Relaxed crystal structures

Ti8Al4CN3 (P-3m1), relaxed in r2SCAN:
{"group": "P-3m1", "cell": {"a": 2.998, "c": 27.252}, "sites": [["Ti", "2d", "1/3", "2/3", 0.0427], ["Ti", "2d", "1/3", "2/3", 0.2089], ["Ti", "2d", "1/3", "2/3", 0.5424], ["Ti", "2d", "1/3", "2/3", 0.7063], ["Al", "2d", "1/3", "2/3", 0.3756], ["Al", "2d", "1/3", "2/3", 0.8735], ["C", "1a", 0, 0, 0], ["N", "1b", 0, 0, 0.5], ["N", "2c", 0, 0, 0.251]]}

CsPt4Al4 (I422), relaxed in r2SCAN:
{"group": "I422", "cell": {"a": 8.908, "c": 4.525}, "sites": [["Cs", "2a", 0, 0, 0], ["Pt", "8j", 0.1124, 0.6124, 0.25], ["Al", "8j", 0.3153, 0.8153, 0.25]]}

CsPt4Si4 (I422), relaxed in r2SCAN:
{"group": "I422", "cell": {"a": 8.623, "c": 4.632}, "sites": [["Cs", "2a", 0, 0, 0], ["Pt", "8j", 0.1227, 0.6227, 0.25], ["Si", "8j", 0.3228, 0.8228, 0.25]]}

CsIr4Al2As2 (P4/mmm), relaxed in r2SCAN:
{"group": "P4/mmm", "cell": {"a": 4.065, "c": 10.551}, "sites": [["Cs", "1a", 0, 0, 0], ["As", "2h", 0.5, 0.5, 0.2134], ["Ir", "4i", 0, 0.5, 0.3474], ["Al", "1b", 0, 0, 0.5], ["Al", "1d", 0.5, 0.5, 0.5]]}

CsRu6Al4As2 (P4/mmm), relaxed in r2SCAN:
{"group": "P4/mmm", "cell": {"a": 4.204, "c": 13.104}, "sites": [["Cs", "1a", 0, 0, 0], ["As", "2h", 0.5, 0.5, 0.1789], ["Ru", "4i", 0, 0.5, 0.2718], ["Al", "2g", 0, 0, 0.3816], ["Al", "2h", 0.5, 0.5, 0.3924], ["Ru", "2e", 0, 0.5, 0.5]]}

CsRu4Al2As2 (P4/mmm), relaxed in r2SCAN:
{"group": "P4/mmm", "cell": {"a": 4.141, "c": 10.307}, "sites": [["Cs", "1a", 0, 0, 0], ["As", "2h", 0.5, 0.5, 0.2262], ["Ru", "4i", 0, 0.5, 0.3498], ["Al", "1b", 0, 0, 0.5], ["Al", "1d", 0.5, 0.5, 0.5]]}

CsLa2Ir6Al2As4 (I4/mmm), relaxed in r2SCAN:
{"group": "I4/mmm", "cell": {"a": 4.109, "c": 36.45}, "sites": [["Cs", "2a", 0, 0, 0], ["As", "4e", 0, 0, 0.4372], ["Ir", "8g", 0, 0.5, 0.1009], ["As", "4e", 0, 0, 0.1387], ["La", "4e", 0, 0, 0.3234], ["Ir", "4e", 0, 0, 0.2085], ["Al", "4d", 0, 0.5, 0.25]]}

La2ThAlC (P4/mmm), relaxed in r2SCAN:
{"group": "P4/mmm", "cell": {"a": 5.213, "c": 5.048}, "sites": [["Al", "1a", 0, 0, 0], ["Th", "1c", 0.5, 0.5, 0], ["La", "2e", 0, 0.5, 0.5], ["C", "1d", 0.5, 0.5, 0.5]]}

La2ThAlC (P4/mmm), relaxed in PBEsol:
{"group": "P4/mmm", "cell": {"a": 5.139, "c": 4.973}, "sites": [["Al", "1a", 0, 0, 0], ["Th", "1c", 0.5, 0.5, 0], ["La", "2e", 0, 0.5, 0.5], ["C", "1d", 0.5, 0.5, 0.5]]}

La10Al2N5 (P4/mmm), relaxed in r2SCAN:
{"group": "P4/mmm", "cell": {"a": 5.177, "c": 15.465}, "sites": [["La", "1a", 0, 0, 0], ["La", "1c", 0.5, 0.5, 0], ["N", "2f", 0, 0.5, 0], ["La", "4i", 0, 0.5, 0.1697], ["N", "2h", 0.5, 0.5, 0.1732], ["La", "2h", 0.5, 0.5, 0.3349], ["Al", "2g", 0, 0, 0.3391], ["La", "2e", 0, 0.5, 0.5], ["N", "1d", 0.5, 0.5, 0.5]]}

SrLa8ThAl2N5 (P4/mmm), relaxed in r2SCAN:
{"group": "P4/mmm", "cell": {"a": 5.174, "c": 15.268}, "sites": [["Sr", "1a", 0, 0, 0], ["Th", "1c", 0.5, 0.5, 0], ["N", "2f", 0, 0.5, 0], ["La", "4i", 0, 0.5, 0.1713], ["N", "2h", 0.5, 0.5, 0.1632], ["La", "2h", 0.5, 0.5, 0.336], ["Al", "2g", 0, 0, 0.3357], ["La", "2e", 0, 0.5, 0.5], ["N", "1d", 0.5, 0.5, 0.5]]}

La9YAl2N5 (P4/mmm), relaxed in r2SCAN:
{"group": "P4/mmm", "cell": {"a": 5.125, "c": 15.269}, "sites": [["La", "1a", 0, 0, 0], ["Y", "1c", 0.5, 0.5, 0], ["N", "2f", 0, 0.5, 0], ["La", "4i", 0, 0.5, 0.1673], ["N", "2h", 0.5, 0.5, 0.1627], ["La", "2h", 0.5, 0.5, 0.3334], ["Al", "2g", 0, 0, 0.3366], ["La", "2e", 0, 0.5, 0.5], ["N", "1d", 0.5, 0.5, 0.5]]}

La12YAl3N6 (P4/mmm), relaxed in r2SCAN:
{"group": "P4/mmm", "cell": {"a": 5.121, "c": 20.348}, "sites": [["La", "1a", 0, 0, 0], ["Y", "1c", 0.5, 0.5, 0], ["N", "2f", 0, 0.5, 0], ["La", "4i", 0, 0.5, 0.1254], ["N", "2h", 0.5, 0.5, 0.1219], ["La", "2h", 0.5, 0.5, 0.2506], ["Al", "2g", 0, 0, 0.253], ["La", "4i", 0, 0.5, 0.3756], ["N", "2h", 0.5, 0.5, 0.3741], ["Al", "1b", 0, 0, 0.5], ["La", "1d", 0.5, 0.5, 0.5]]}

La9ThAl2N5 (P4/mmm), relaxed in PBEsol:
{"group": "P4/mmm", "cell": {"a": 5.101, "c": 15.115}, "sites": [["La", "1a", 0, 0, 0], ["Th", "1c", 0.5, 0.5, 0], ["N", "2f", 0, 0.5, 0], ["La", "4i", 0, 0.5, 0.1715], ["N", "2h", 0.5, 0.5, 0.1654], ["La", "2h", 0.5, 0.5, 0.3357], ["Al", "2g", 0, 0, 0.3384], ["La", "2e", 0, 0.5, 0.5], ["N", "1d", 0.5, 0.5, 0.5]]}

La10Al2N5 (P4/mmm), relaxed in PBEsol:
{"group": "P4/mmm", "cell": {"a": 5.12, "c": 15.219}, "sites": [["La", "1a", 0, 0, 0], ["La", "1c", 0.5, 0.5, 0], ["N", "2f", 0, 0.5, 0], ["La", "4i", 0, 0.5, 0.1692], ["N", "2h", 0.5, 0.5, 0.1732], ["La", "2h", 0.5, 0.5, 0.3351], ["Al", "2g", 0, 0, 0.3393], ["La", "2e", 0, 0.5, 0.5], ["N", "1d", 0.5, 0.5, 0.5]]}

La12ThAl3N6 (P4/mmm), relaxed in r2SCAN:
{"group": "P4/mmm", "cell": {"a": 5.143, "c": 20.463}, "sites": [["La", "1a", 0, 0, 0], ["Th", "1c", 0.5, 0.5, 0], ["N", "2f", 0, 0.5, 0], ["La", "4i", 0, 0.5, 0.1296], ["N", "2h", 0.5, 0.5, 0.1233], ["La", "2h", 0.5, 0.5, 0.253], ["Al", "2g", 0, 0, 0.2543], ["La", "4i", 0, 0.5, 0.3764], ["N", "2h", 0.5, 0.5, 0.3754], ["Al", "1b", 0, 0, 0.5], ["La", "1d", 0.5, 0.5, 0.5]]}
